Relaxed structures: P-4m2 InGaP2(001) [zincblende (100)] on I-42m Cu2HgGeS4(001)

2 cells of InGaP2(001) on 1 of Cu2HgGeS4(001), with [110] along [100]; the film is strained by −2.6% and −2.6% in the plane and +2.6% along its normal. The learned potential PET-MAD placed the film on the substrate, for up to three pairs of terminations. DFT then relaxed up to 6 Å on each side of the interface, with the rest of the substrate held and the rest of the film rigid, and the same atoms of each slab alone.

The interface (10 Cu, 8 Ga, 5 Ge, 5 Hg, 8 In, 16 P and 20 S atoms), relaxed in r2SCAN+rVV10:
72
Lattice="5.4911 0 0 0 5.4911 0 0 0 60.48" pbc="T T F"
Cu 0.001 2.759 6.599
S 3.838 1.435 6.73
S 1.667 4.066 6.73
Hg 5.489 0 8.065
Ge 2.746 2.746 8.194
S 1.494 1.497 9.587
S 4.003 3.991 9.588
Cu 0.002 2.743 10.774
Cu 2.748 5.487 10.762
S 4.255 1.236 11.963
S 1.236 4.255 11.963
Ge 0 0 13.378
Hg 2.746 2.746 13.378
S 1.236 1.236 14.793
S 4.255 4.255 14.793
Cu 2.746 0 15.988
Cu 0 2.746 15.988
S 3.981 1.51 17.183
S 1.51 3.981 17.183
Hg 0 0 18.598
Ge 2.746 2.746 18.598
S 1.51 1.51 20.013
S 3.981 3.981 20.013
Cu 2.746 0 21.208
Cu 0 2.746 21.208
S 4.255 1.236 22.403
S 1.236 4.255 22.403
Ge 0 0 23.818
Hg 2.746 2.746 23.818
S 1.236 1.236 25.233
S 4.255 4.255 25.233
Cu 2.746 0 26.43
Cu 0.002 2.747 26.411
S 3.976 1.532 27.605
S 1.512 3.963 27.608
Hg 5.481 5.489 28.959
Ge 2.742 2.744 29.054
S 1.468 1.472 30.423
S 4.017 4.011 30.427
Cu 5.49 2.741 31.683
Ga 2.742 5.489 32.006
P 4.227 1.413 32.957
P 1.255 4.074 32.956
In 2.741 2.744 34.513
In 5.486 5.489 34.606
P 1.385 1.387 36.148
P 4.099 4.096 36.148
Ga 5.489 2.742 37.482
Ga 2.743 5.487 37.482
P 4.112 1.373 38.821
P 1.366 4.119 38.821
In 5.486 0.001 40.41
In 2.74 2.746 40.41
P 1.37 1.371 41.998
P 4.115 4.116 41.998
Ga 5.489 2.742 43.338
Ga 2.743 5.487 43.338
P 4.112 1.373 44.677
P 1.366 4.119 44.677
In 5.486 0.001 46.266
In 2.74 2.746 46.266
P 1.37 1.371 47.853
P 4.115 4.116 47.853
Ga 5.489 2.742 49.194
Ga 2.743 5.487 49.194
P 4.114 1.374 50.52
P 1.365 4.118 50.52
In 5.489 0.002 52.12
In 2.742 2.747 52.12
P 1.539 1.204 53.795
P 3.947 4.289 53.795
Ga 5.483 2.742 53.905

The strained slab of P-4m2 InGaP2(001) [zincblende (100)] alone (8 Ga, 8 In and 16 P atoms), relaxed in r2SCAN+rVV10:
32
Lattice="5.4911 0 0 0 5.4911 0 0 0 34.56" pbc="T T F"
Ga 2.746 0 6.711
P 4.286 1.544 6.826
P 1.201 3.951 6.826
In 5.486 0 8.5
In 2.739 2.746 8.5
P 1.372 1.366 10.099
P 4.116 4.114 10.099
Ga 5.489 2.74 11.426
Ga 2.743 5.486 11.426
P 4.112 1.371 12.765
P 1.367 4.117 12.765
In 2.74 2.744 14.354
In 5.486 5.49 14.354
P 1.37 1.369 15.941
P 4.116 4.115 15.941
Ga 5.489 2.74 17.282
Ga 2.743 5.486 17.282
P 4.112 1.371 18.621
P 1.367 4.117 18.621
In 2.74 2.744 20.21
In 5.486 5.49 20.21
P 1.37 1.369 21.797
P 4.116 4.115 21.797
Ga 5.489 2.74 23.138
Ga 2.743 5.486 23.138
P 4.114 1.372 24.464
P 1.365 4.116 24.464
In 5.489 0 26.063
In 2.742 2.745 26.064
P 1.539 1.202 27.739
P 3.947 4.287 27.738
Ga 5.483 2.74 27.849

The interface (10 Cu, 8 Ga, 5 Ge, 5 Hg, 8 In, 16 P and 20 S atoms), relaxed in r2SCAN+rVV10:
72
Lattice="5.4911 0 0 0 5.4911 0 0 0 61.44" pbc="T T F"
Cu 0.001 2.759 6.824
S 3.838 1.435 6.955
S 1.667 4.066 6.955
Hg 5.489 0 8.29
Ge 2.746 2.746 8.419
S 1.494 1.497 9.812
S 4.003 3.991 9.813
Cu 0.002 2.743 10.999
Cu 2.748 5.487 10.987
S 4.255 1.236 12.188
S 1.236 4.255 12.188
Ge 0 0 13.603
Hg 2.746 2.746 13.603
S 1.236 1.236 15.018
S 4.255 4.255 15.018
Cu 2.746 0 16.213
Cu 0 2.746 16.213
S 3.981 1.51 17.408
S 1.51 3.981 17.408
Hg 0 0 18.823
Ge 2.746 2.746 18.823
S 1.51 1.51 20.238
S 3.981 3.981 20.238
Cu 2.746 0 21.433
Cu 0 2.746 21.433
S 4.255 1.236 22.628
S 1.236 4.255 22.628
Ge 0 0 24.043
Hg 2.746 2.746 24.043
S 1.236 1.236 25.458
S 4.255 4.255 25.458
Cu 0.001 2.745 26.646
Cu 2.744 5.489 26.642
S 3.969 1.518 27.832
S 1.519 3.974 27.836
Hg 5.484 0 29.189
Ge 2.744 2.744 29.278
S 1.404 1.544 30.654
S 4.088 3.937 30.656
Cu 0.001 2.739 32.056
In 2.745 5.486 32.341
P 4.294 1.494 33.462
P 1.194 3.99 33.462
Ga 2.744 2.742 34.783
Ga 5.49 5.487 34.843
P 1.389 1.371 36.15
P 4.1 4.112 36.15
In 5.49 2.742 37.738
In 2.744 5.487 37.738
P 4.12 1.367 39.325
P 1.374 4.112 39.325
Ga 2.747 2.737 40.666
Ga 0.002 5.483 40.666
P 1.371 1.369 42.005
P 4.116 4.114 42.005
In 5.49 2.742 43.594
In 2.744 5.487 43.594
P 4.12 1.367 45.181
P 1.374 4.112 45.181
Ga 2.747 2.737 46.522
Ga 0.002 5.483 46.522
P 1.371 1.369 47.86
P 4.116 4.114 47.86
In 5.49 2.742 49.45
In 2.744 5.487 49.45
P 4.16 1.407 51.041
P 1.333 4.073 51.044
Ga 2.752 2.74 52.411
Ga 5.488 5.488 52.413
P 1.879 0.86 53.752
P 3.619 4.609 53.76
In 0.082 2.787 54.633

The strained slab of P-4m2 InGaP2(001) [zincblende (100)] alone (8 Ga, 8 In and 16 P atoms), relaxed in r2SCAN+rVV10:
32
Lattice="5.4911 0 0 0 5.4911 0 0 0 35.84" pbc="T T F"
In 2.746 5.486 7.08
P 4.397 1.647 7.492
P 1.093 3.835 7.492
Ga 2.744 2.74 8.909
Ga 5.49 5.486 8.909
P 1.379 1.359 10.267
P 4.109 4.121 10.267
In 5.488 2.739 11.855
In 2.742 5.484 11.855
P 4.118 1.364 13.442
P 1.372 4.109 13.442
Ga 2.745 2.735 14.783
Ga 0 5.48 14.783
P 1.369 1.366 16.121
P 4.114 4.111 16.121
In 5.488 2.739 17.71
In 2.742 5.484 17.71
P 4.118 1.364 19.298
P 1.372 4.109 19.298
Ga 2.745 2.735 20.638
Ga 0 5.48 20.638
P 1.369 1.366 21.977
P 4.114 4.111 21.977
In 5.488 2.739 23.566
In 2.742 5.484 23.566
P 4.158 1.404 25.157
P 1.331 4.07 25.161
Ga 2.75 2.737 26.527
Ga 5.486 5.485 26.53
P 1.877 0.858 27.869
P 3.617 4.607 27.877
In 0.08 2.784 28.75
